Relaxed structures: P63/mmc Ru(10-11) on Cmcm ZrSi2(010)

3 cells of Ru(10-11) on 3 of ZrSi2(010), with [11-2-3] along [101]; the film is strained by +4.0% and −1.2% in the plane and −0.7% along its normal. The learned potential PET-MAD placed the film on the substrate, for up to three pairs of terminations. DFT then relaxed up to 6 Å on each side of the interface, with the rest of the substrate held and the rest of the film rigid, and the same atoms of each slab alone.

The strained slab of P63/mmc Ru(10-11) alone (Ru36), relaxed in r2SCAN+rVV10:
36
Lattice="3.6636 3.682 0 -7.3272 3.682 0 0 0 24" pbc="T T F"
Ru 2.259 3.418 6.856
Ru -0.184 4.646 6.856
Ru -2.626 5.873 6.856
Ru 0.89 1.082 7.133
Ru -1.553 2.309 7.133
Ru -3.995 3.536 7.133
Ru 0.485 3.031 8.773
Ru -1.957 4.258 8.773
Ru -4.4 5.486 8.773
Ru -0.849 0.721 9.083
Ru -3.292 1.948 9.083
Ru -5.734 3.175 9.083
Ru 1.12 1.411 10.826
Ru -1.322 2.638 10.826
Ru -3.765 3.866 10.826
Ru 1.033 4.016 11.156
Ru -1.41 5.243 11.156
Ru -3.852 6.47 11.156
Ru -0.652 1.028 12.834
Ru -3.095 2.255 12.834
Ru -5.537 3.482 12.834
Ru 1.693 2.4 13.173
Ru -0.749 3.627 13.173
Ru -3.192 4.855 13.173
Ru 1.228 4.312 14.906
Ru -1.215 5.539 14.906
Ru -3.657 6.766 14.906
Ru -0.107 2.005 15.217
Ru -2.549 3.232 15.217
Ru -4.992 4.46 15.217
Ru 1.941 2.755 16.864
Ru -0.501 3.982 16.864
Ru -2.944 5.21 16.864
Ru -1.871 1.643 17.149
Ru -4.313 2.87 17.149
Ru -6.756 4.098 17.149

The interface (Ru36Si24Zr12), relaxed in r2SCAN+rVV10:
72
Lattice="3.6636 3.682 0 -7.3272 3.682 0 0 0 38.4" pbc="T T F"
Si -0.919 1.839 6.654
Si -4.582 5.521 6.654
Si -0.919 5.521 6.654
Zr -6.414 3.681 7.243
Zr -2.751 3.681 7.243
Zr 0.913 3.681 7.243
Si -2.748 1.842 9.357
Si 0.916 1.842 9.357
Si -4.581 3.683 9.36
Si -0.918 3.683 9.36
Si 2.746 3.683 9.36
Si -2.748 5.524 9.357
Zr -0.916 1.841 11.508
Zr -4.58 5.523 11.508
Zr -0.916 5.523 11.508
Si -6.411 3.682 12.303
Si -2.748 3.682 12.303
Si 0.916 3.682 12.303
Si -4.58 3.682 13.844
Si -0.916 3.682 13.844
Si 2.748 3.682 13.844
Zr -2.748 1.841 14.639
Zr 0.916 1.841 14.639
Zr -2.748 5.523 14.639
Si -0.903 1.853 16.79
Si -6.403 3.695 16.79
Si -2.777 3.675 16.782
Si 0.932 3.692 16.804
Si -4.571 5.54 16.824
Si -0.917 5.502 16.781
Zr -4.613 3.599 18.912
Zr -0.973 3.692 18.898
Zr 2.859 3.783 18.962
Si 0.979 2.053 19.643
Si -2.757 5.436 19.82
Si -2.777 1.723 20.084
Ru -0.796 2.244 21.387
Ru -3.271 3.618 21.429
Ru -5.699 4.702 21.574
Ru -0.968 4.948 21.646
Ru 1.482 3.625 21.683
Ru -3.409 6.205 21.883
Ru -2.615 1.937 23.368
Ru -0.198 0.758 23.471
Ru -5.019 3.141 23.469
Ru -0.284 3.351 23.724
Ru -2.676 4.569 23.791
Ru -5.149 5.795 23.794
Ru 1.669 4.009 25.49
Ru -0.74 5.237 25.493
Ru -3.2 6.463 25.492
Ru 0.373 1.709 25.82
Ru -2.05 2.932 25.798
Ru -4.493 4.161 25.814
Ru 2.358 2.398 27.496
Ru -0.084 3.626 27.496
Ru -2.527 4.853 27.496
Ru -1.402 1.316 27.835
Ru -3.845 2.543 27.835
Ru -6.287 3.77 27.835
Ru 0.575 2 29.568
Ru -1.868 3.228 29.568
Ru -4.31 4.455 29.568
Ru 2.904 3.375 29.88
Ru 0.461 4.603 29.88
Ru -1.981 5.83 29.88
Ru -1.155 1.671 31.527
Ru -3.597 2.898 31.527
Ru -6.039 4.125 31.527
Ru 1.139 3.013 31.812
Ru -1.303 4.241 31.812
Ru -3.745 5.468 31.812

The interface (Ru36Si24Zr12), relaxed in r2SCAN+rVV10:
72
Lattice="3.6636 3.682 0 -7.3272 3.682 0 0 0 38.4" pbc="T T F"
Si -2.753 1.836 6.688
Si 0.911 1.836 6.688
Si -4.578 3.683 6.69
Si -0.914 3.683 6.69
Si 2.75 3.683 6.69
Si -2.753 5.518 6.688
Zr -0.917 1.838 8.863
Zr -4.581 5.52 8.863
Zr -0.917 5.52 8.863
Si -6.413 3.68 9.605
Si -2.749 3.68 9.605
Si 0.915 3.68 9.605
Si -4.58 3.682 11.163
Si -0.916 3.682 11.163
Si 2.748 3.682 11.163
Zr -2.748 1.841 11.958
Zr 0.916 1.841 11.958
Zr -2.748 5.523 11.958
Si -0.916 1.841 14.096
Si -6.411 3.682 14.095
Si -2.748 3.682 14.095
Si 0.916 3.682 14.095
Si -4.58 5.523 14.096
Si -0.916 5.523 14.096
Zr -4.573 3.644 16.23
Zr -0.924 3.748 16.232
Zr 2.709 3.658 16.189
Si 0.86 1.797 17.039
Si -2.854 5.537 17.124
Si -2.563 1.839 17.295
Si -0.936 5.578 18.505
Zr 0.579 3.474 19.177
Zr -6.4 3.75 19.18
Zr -2.819 3.825 19.335
Si -1.226 1.656 19.533
Si -4.731 5.628 20.089
Ru -0.47 5.137 21.218
Ru 2.055 3.884 21.415
Ru -2.876 6.254 21.505
Ru 0.683 1.564 21.672
Ru -1.761 2.817 21.664
Ru -4.26 3.971 21.732
Ru 0.238 3.523 23.326
Ru -2.198 4.702 23.398
Ru -4.679 5.941 23.393
Ru -1.068 1.225 23.743
Ru -3.503 2.406 23.688
Ru -5.973 3.657 23.752
Ru 0.869 1.883 25.44
Ru -1.572 3.11 25.432
Ru -4.007 4.315 25.425
Ru 0.785 4.48 25.738
Ru 3.224 3.253 25.75
Ru -1.655 5.706 25.762
Ru -0.906 1.49 27.439
Ru -3.348 2.718 27.439
Ru -5.79 3.945 27.439
Ru 1.44 2.863 27.778
Ru -1.002 4.09 27.778
Ru -3.445 5.317 27.778
Ru 3.417 3.547 29.511
Ru 0.975 4.775 29.511
Ru -1.468 6.002 29.511
Ru -0.36 2.468 29.823
Ru -2.802 3.695 29.823
Ru -5.245 4.922 29.823
Ru 1.688 3.218 31.47
Ru -0.754 4.445 31.47
Ru -3.197 5.672 31.47
Ru 0.318 0.878 31.755
Ru -2.124 2.106 31.755
Ru -4.567 3.333 31.755
